Relaxed structures from a DFT study of XeF2 adsorbed on bare Ge(100), with buckled dimers (p(2×2))

They can include metastable forms and reference structures, such as a clean host or a free molecule. Learned potentials proposed many of the starting structures, and made any amorphous part.

A slab (F2Ge56H16Xe), relaxed in r2SCAN+rVV10 with the first 32 atoms held:
75
Lattice="11.3135 0 0 0 11.3135 0 0 0 31" pbc="T T F"
H 3.683 0.842 5.007
H 9.322 0.855 5
H 4.815 1.974 5.007
H 10.459 1.992 5
H 0.855 3.665 5
H 6.498 3.683 5.007
H 1.992 4.802 5
H 7.63 4.815 5.007
H 3.665 6.511 5
H 9.34 6.498 5.007
H 4.802 7.649 5
H 10.472 7.63 5.007
H 0.842 9.34 5.007
H 6.511 9.322 5
H 1.974 10.472 5.007
H 7.649 10.459 5
Ge 2.828 0 5.938
Ge 8.485 0 5.938
Ge 0 2.828 5.938
Ge 5.657 2.828 5.938
Ge 2.828 5.657 5.938
Ge 8.485 5.657 5.938
Ge 0 8.485 5.938
Ge 5.657 8.485 5.938
Ge 1.414 1.414 7.353
Ge 7.071 1.414 7.353
Ge 4.243 4.243 7.353
Ge 9.899 4.243 7.353
Ge 1.414 7.071 7.353
Ge 7.071 7.071 7.353
Ge 4.243 9.899 7.353
Ge 9.899 9.899 7.353
Ge 11.31 0.015 8.759
Ge 8.519 2.788 8.757
Ge 2.782 2.875 8.758
Ge 0.003 5.654 8.768
Ge 5.642 5.66 8.759
Ge 2.866 8.454 8.758
Ge 8.449 8.521 8.765
Ge 5.676 11.292 8.756
Ge 4.225 1.424 10.057
Ge 7.098 4.234 10.09
Ge 9.876 7.092 10.108
Ge 1.419 9.873 10.096
Ge 9.919 1.4 10.244
Ge 4.256 7.054 10.241
Ge 1.392 4.263 10.265
Ge 7.059 9.912 10.264
Ge 5.644 2.808 11.447
Ge 2.838 0.014 11.461
Ge 8.501 5.628 11.492
Ge 0.029 8.466 11.498
Ge 11.258 2.87 11.711
Ge 2.789 5.712 11.704
Ge 5.676 8.445 11.703
Ge 8.525 11.296 11.707
Ge 1.415 1.365 13.01
Ge 7.175 1.587 13.022
Ge 4.303 4.234 12.972
Ge 4.083 9.805 13.021
Ge 9.765 4.28 13.093
Ge 7.27 7.119 13.06
Ge 1.377 7.194 13.095
Ge 9.841 9.701 13.08
Ge 5.163 0.505 13.813
Ge 6.436 4.988 13.889
Ge 0.678 10.515 13.864
Ge 3.403 2.27 14.126
Ge 10.705 6.26 14.237
Ge 8.099 3.243 14.691
Ge 8.903 8.049 14.736
Ge 2.415 8.877 14.669
F 3.182 2.54 15.846
F 11.247 5.72 15.83
Xe 4.933 5.944 16.755

A slab (F2Ge56H16Xe), relaxed in r2SCAN+rVV10 with the first 32 atoms held:
75
Lattice="11.3135 0 0 0 11.3135 0 0 0 31" pbc="T T F"
H 3.68 0.84 5.01
H 9.32 0.86 5
H 4.82 1.97 5.01
H 10.46 1.99 5
H 0.86 3.66 5
H 6.5 3.68 5.01
H 1.99 4.8 5
H 7.63 4.82 5.01
H 3.66 6.51 5
H 9.34 6.5 5.01
H 4.8 7.65 5
H 10.47 7.63 5.01
H 0.84 9.34 5.01
H 6.51 9.32 5
H 1.97 10.47 5.01
H 7.65 10.46 5
Ge 2.83 0 5.94
Ge 8.48 0 5.94
Ge 0 2.83 5.94
Ge 5.66 2.83 5.94
Ge 2.83 5.66 5.94
Ge 8.48 5.66 5.94
Ge 0 8.48 5.94
Ge 5.66 8.48 5.94
Ge 1.41 1.41 7.35
Ge 7.07 1.41 7.35
Ge 4.24 4.24 7.35
Ge 9.9 4.24 7.35
Ge 1.41 7.07 7.35
Ge 7.07 7.07 7.35
Ge 4.24 9.9 7.35
Ge 9.9 9.9 7.35
Ge 8.507 2.793 8.747
Ge 5.636 5.668 8.746
Ge 5.682 11.277 8.75
Ge 11.308 0.023 8.774
Ge 2.78 2.863 8.754
Ge 0.003 5.659 8.771
Ge 2.866 8.463 8.771
Ge 8.453 8.516 8.768
Ge 4.282 1.457 10.038
Ge 7.128 4.289 10.066
Ge 9.9 7.114 10.121
Ge 1.435 9.898 10.128
Ge 9.877 1.383 10.239
Ge 4.239 7.037 10.244
Ge 1.378 4.242 10.253
Ge 7.038 9.881 10.267
Ge 5.695 2.858 11.404
Ge 2.951 0.066 11.522
Ge 8.508 5.666 11.491
Ge 0.049 8.489 11.552
Ge 11.196 2.877 11.684
Ge 2.77 5.671 11.7
Ge 5.684 8.385 11.721
Ge 8.475 11.279 11.71
Ge 4.303 4.202 12.944
Ge 1.236 1.261 12.976
Ge 7.092 1.567 12.991
Ge 9.67 4.217 13.088
Ge 7.188 6.967 13.074
Ge 1.328 7.106 13.108
Ge 9.704 9.634 13.116
Ge 4.04 9.671 13.055
Ge 5.106 0.398 13.793
Ge 3.335 2.123 13.756
Ge 0.572 10.376 13.852
Ge 6.282 4.965 14.232
Ge 10.634 6.187 14.229
Ge 8.048 3.149 14.716
Ge 8.806 7.95 14.739
Ge 2.354 8.788 14.677
F 5.647 5.51 15.788
F 11.214 5.666 15.819
Xe 2.633 3.688 16.77

A slab (F2Ge56H16Xe), relaxed in r2SCAN+rVV10 with the first 32 atoms held:
75
Lattice="11.3135 0 0 0 11.3135 0 0 0 31" pbc="T T F"
H 3.683 0.842 5.007
H 9.322 0.855 5
H 4.815 1.974 5.007
H 10.459 1.992 5
H 0.855 3.665 5
H 6.498 3.683 5.007
H 1.992 4.802 5
H 7.63 4.815 5.007
H 3.665 6.511 5
H 9.34 6.498 5.007
H 4.802 7.649 5
H 10.472 7.63 5.007
H 0.842 9.34 5.007
H 6.511 9.322 5
H 1.974 10.472 5.007
H 7.649 10.459 5
Ge 2.828 0 5.938
Ge 8.485 0 5.938
Ge 0 2.828 5.938
Ge 5.657 2.828 5.938
Ge 2.828 5.657 5.938
Ge 8.485 5.657 5.938
Ge 0 8.485 5.938
Ge 5.657 8.485 5.938
Ge 1.414 1.414 7.353
Ge 7.071 1.414 7.353
Ge 4.243 4.243 7.353
Ge 9.899 4.243 7.353
Ge 1.414 7.071 7.353
Ge 7.071 7.071 7.353
Ge 4.243 9.899 7.353
Ge 9.899 9.899 7.353
Ge 11.3 0.008 8.755
Ge 8.522 2.801 8.757
Ge 2.789 2.866 8.765
Ge 0.017 5.64 8.76
Ge 5.654 5.665 8.761
Ge 2.87 8.44 8.755
Ge 8.445 8.524 8.76
Ge 5.658 11.304 8.764
Ge 4.222 1.432 10.1
Ge 7.081 4.215 10.1
Ge 9.868 7.067 10.074
Ge 1.432 9.877 10.075
Ge 9.918 1.407 10.237
Ge 1.407 4.265 10.268
Ge 4.263 7.051 10.25
Ge 7.051 9.917 10.257
Ge 11.308 8.463 11.442
Ge 5.63 2.838 11.489
Ge 8.469 5.676 11.483
Ge 2.816 11.299 11.485
Ge 8.45 0.056 11.687
Ge 11.308 2.825 11.705
Ge 2.873 5.637 11.723
Ge 5.638 8.5 11.709
Ge 9.7 4.16 13.033
Ge 7.066 6.984 13.034
Ge 1.505 7.247 13.011
Ge 9.969 9.908 12.97
Ge 1.586 1.497 13.069
Ge 7.104 1.604 13.081
Ge 4.28 4.112 13.074
Ge 4.102 9.886 13.078
Ge 4.962 0.727 13.846
Ge 10.793 6.18 13.818
Ge 0.789 10.662 13.868
Ge 9.035 7.958 14.116
Ge 6.255 5.002 14.263
Ge 3.286 2.431 14.665
Ge 8.085 3.244 14.742
Ge 2.417 8.901 14.692
F 5.697 5.568 15.838
F 8.852 8.255 15.839
Xe 11.257 5.76 16.982

A slab (F2Ge56H16Xe), relaxed in r2SCAN+rVV10 with the first 32 atoms held:
75
Lattice="11.3135 0 0 0 11.3135 0 0 0 31" pbc="T T F"
H 3.683 0.842 5.007
H 9.322 0.855 5
H 4.815 1.974 5.007
H 10.459 1.992 5
H 0.855 3.665 5
H 6.498 3.683 5.007
H 1.992 4.802 5
H 7.63 4.815 5.007
H 3.665 6.511 5
H 9.34 6.498 5.007
H 4.802 7.649 5
H 10.472 7.63 5.007
H 0.842 9.34 5.007
H 6.511 9.322 5
H 1.974 10.472 5.007
H 7.649 10.459 5
Ge 2.828 0 5.938
Ge 8.485 0 5.938
Ge 0 2.828 5.938
Ge 5.657 2.828 5.938
Ge 2.828 5.657 5.938
Ge 8.485 5.657 5.938
Ge 0 8.485 5.938
Ge 5.657 8.485 5.938
Ge 1.414 1.414 7.353
Ge 7.071 1.414 7.353
Ge 4.243 4.243 7.353
Ge 9.899 4.243 7.353
Ge 1.414 7.071 7.353
Ge 7.071 7.071 7.353
Ge 4.243 9.899 7.353
Ge 9.899 9.899 7.353
Ge 11.298 0.02 8.753
Ge 8.505 2.796 8.76
Ge 2.799 2.858 8.762
Ge 0.007 5.655 8.764
Ge 5.642 5.668 8.758
Ge 2.867 8.459 8.761
Ge 8.448 8.522 8.768
Ge 5.684 11.283 8.755
Ge 4.262 1.426 10.071
Ge 7.087 4.249 10.101
Ge 9.882 7.091 10.105
Ge 1.429 9.907 10.085
Ge 9.893 1.389 10.237
Ge 1.398 4.253 10.245
Ge 4.266 7.065 10.246
Ge 7.052 9.899 10.28
Ge 5.697 2.78 11.476
Ge 8.475 5.682 11.496
Ge 0.02 8.498 11.482
Ge 2.909 11.282 11.463
Ge 8.483 0.008 11.723
Ge 11.248 2.868 11.673
Ge 2.807 5.679 11.681
Ge 5.67 8.44 11.742
Ge 1.369 1.331 12.973
Ge 4.343 4.254 12.98
Ge 7.143 1.588 13.076
Ge 9.699 4.192 13.08
Ge 7.199 7.025 13.088
Ge 1.431 7.207 13.062
Ge 9.815 9.716 13.072
Ge 4.092 9.814 13.058
Ge 3.464 2.171 13.804
Ge 10.594 6.332 13.828
Ge 0.679 10.464 13.856
Ge 5.252 0.395 14.106
Ge 6.333 5.014 14.258
Ge 8.899 8.008 14.671
Ge 2.434 8.854 14.702
Ge 8.095 3.199 14.77
F 5.427 0.213 15.844
F 5.651 5.531 15.803
Xe 1.712 4.604 16.321
